Relaxed point defects in Sn4Se3S (Pm)

Each is one defect in a periodic cell, named by the atoms that it adds and removes. Nearby atoms may have rearranged, and its site needn't be the most stable one. Unless it was free, the lattice is the bulk crystal's, which may come from another functional.

One interstitial H atom (HS6Se18Sn24, charge +1), loosely relaxed in r2SCAN+rVV10:
49
Lattice="0.028 -4.0789 -9.1174 -0.028 -8.1578 9.1174 -11.4113 0 -4.5634" pbc="T T T"
Se -7.263 -4.205 -8.987
Sn -10.007 -8.16 -8.506
Sn -10.023 -4.099 -8.401
Sn -4.262 -4.002 -7.455
Se -1.501 -3.97 -7.075
S -9.718 -6.16 -6.749
S -9.741 -2.081 -6.683
Sn -7.1 -6.196 -6.371
Sn -7.138 -2.101 -6.383
Sn -1.307 -6.071 -5.2
Se -4.063 -5.986 -4.806
Se -4.138 -1.912 -4.797
Se -7.311 -8.255 -4.486
Se -7.26 -4.191 -4.452
Sn -10.05 -8.01 -4.077
Sn -10.024 -0.162 -4.088
Sn -10.024 -4.095 -3.945
Sn -4.264 -8.043 -2.913
Sn -4.299 -3.994 -2.88
S -9.536 -10.218 -2.477
Se -1.512 -8.056 -2.531
Se -1.515 -3.984 -2.533
S -9.775 -6.163 -2.219
S -9.77 -2.08 -2.232
Sn -7.178 -6.193 -1.854
Sn -7.175 -2.101 -1.859
Sn -6.817 -10.278 -1.607
H -10.633 -10.238 -1.65
Sn -1.319 -10.148 -0.655
Sn -1.373 -6.074 -0.606
Sn -1.374 -2.008 -0.605
Se -4.109 -5.984 -0.255
Se -4.108 -1.907 -0.265
Se -4.095 -10.06 -0.233
Se -7.293 -8.248 0.145
Se -7.294 -4.18 0.069
Sn -10.057 -8.168 0.685
Sn -4.31 -8.022 1.677
Sn -4.303 -3.971 1.658
Se -1.545 -8.087 2.031
Se -1.532 -3.983 2.018
S -9.796 -6.161 2.369
Sn -7.19 -6.165 2.709
Sn -1.355 -6.075 3.915
Sn -1.494 -10.161 3.983
Se -4.105 -5.981 4.299
Se -7.312 -8.239 4.645
Sn -4.283 -8.049 6.207
Se -1.532 -8.08 6.572

One interstitial H atom (HS6Se18Sn24, charge -1), loosely relaxed in r2SCAN+rVV10:
49
Lattice="0.028 -4.0789 -9.1174 -0.028 -8.1578 9.1174 -11.4113 0 -4.5634" pbc="T T T"
Se -7.302 -4.152 -9.071
Sn -10.013 -3.916 -8.504
Sn -10.006 -8.189 -8.322
Sn -4.284 -3.983 -7.484
Se -1.509 -3.975 -7.105
S -9.696 -6.258 -6.615
S -9.791 -2.194 -6.48
Sn -7.151 -6.186 -6.398
Sn -7.173 -2.187 -6.352
Sn -1.25 -6.057 -5.178
Se -4.042 -5.974 -4.828
Se -4.133 -1.901 -4.827
Se -7.207 -8.252 -4.475
Se -7.268 -4.239 -4.405
Sn -10.002 -8.206 -4.171
Sn -10.022 -0.094 -4.099
Sn -10.052 -4.175 -3.896
Sn -4.303 -8.047 -2.947
Sn -4.325 -3.992 -2.912
S -9.692 -10.278 -2.573
Se -1.548 -3.983 -2.563
Se -1.515 -8.052 -2.533
S -9.785 -2.093 -2.252
S -9.8 -6.247 -2.208
Sn -7.171 -10.283 -1.936
Sn -7.245 -6.232 -1.815
Sn -7.212 -2.128 -1.818
Sn -1.338 -10.147 -0.614
Sn -1.339 -6.069 -0.635
Sn -1.348 -2.019 -0.644
Se -4.103 -10.057 -0.269
Se -4.114 -5.973 -0.27
Se -4.115 -1.915 -0.241
H -9.824 -10.238 -0.103
Se -7.344 -8.354 0.071
Se -7.29 -4.201 0.108
Sn -10.049 -8.52 0.646
Sn -4.351 -8.028 1.629
Sn -4.321 -3.977 1.658
Se -1.584 -8.055 1.991
Se -1.537 -3.997 2.057
S -9.774 -6.056 2.539
Sn -7.225 -6.182 2.701
Sn -1.472 -10.132 3.888
Sn -1.275 -6.098 3.92
Se -4.07 -6.002 4.319
Se -7.291 -8.294 4.602
Sn -4.331 -8.023 6.235
Se -1.571 -8.073 6.618

One interstitial H atom (HS6Se18Sn24, atomic moments summing to 0.6 μB), loosely relaxed in r2SCAN+rVV10:
49
Lattice="0.028 -4.0789 -9.1174 -0.028 -8.1578 9.1174 -11.4113 0 -4.5634" pbc="T T T"
Se -7.233 -4.188 -9.076
Sn -9.993 -8.189 -8.454
Sn -9.969 -4.094 -8.48
Sn -4.247 -4.006 -7.483
Se -1.452 -4.05 -7.129
S -9.722 -6.16 -6.774
S -9.705 -2.125 -6.701
Sn -7.125 -6.187 -6.433
Sn -7.104 -2.147 -6.399
Sn -1.3 -6.122 -5.187
Sn -1.473 -2.105 -5.205
Se -4.045 -6.009 -4.827
Se -4.204 -1.935 -4.766
Se -7.225 -8.246 -4.506
Se -7.266 -4.226 -4.47
Sn -9.987 -8.214 -3.993
Sn -9.971 -0.036 -3.993
Sn -10.016 -4.15 -3.911
Sn -4.277 -8.068 -2.925
Sn -4.3 -4.023 -2.89
Se -1.509 -3.998 -2.57
Se -1.494 -8.086 -2.537
S -9.71 -10.268 -2.3
S -9.759 -6.227 -2.189
S -9.761 -2.115 -2.225
Sn -7.131 -10.289 -1.901
Sn -7.177 -2.136 -1.867
Sn -7.184 -6.225 -1.835
Sn -1.311 -10.183 -0.64
Sn -1.303 -6.094 -0.643
Sn -1.305 -2.041 -0.625
Se -4.049 -10.095 -0.261
Se -4.062 -1.938 -0.262
Se -4.049 -6.032 -0.243
H -11.194 -9.594 -0.117
Se -7.275 -8.339 0.069
Se -7.274 -4.208 0.081
Sn -10.001 -8.209 0.726
Sn -4.294 -8.092 1.657
Sn -4.276 -4.012 1.654
Se -1.503 -4.033 2.031
Se -1.513 -8.155 2.082
S -9.766 -6.088 2.486
Sn -7.168 -6.18 2.696
Sn -1.321 -6.118 3.945
Se -4.071 -6.019 4.305
Se -7.279 -8.282 4.604
Sn -4.289 -8.066 6.241
Se -1.497 -8.121 6.559
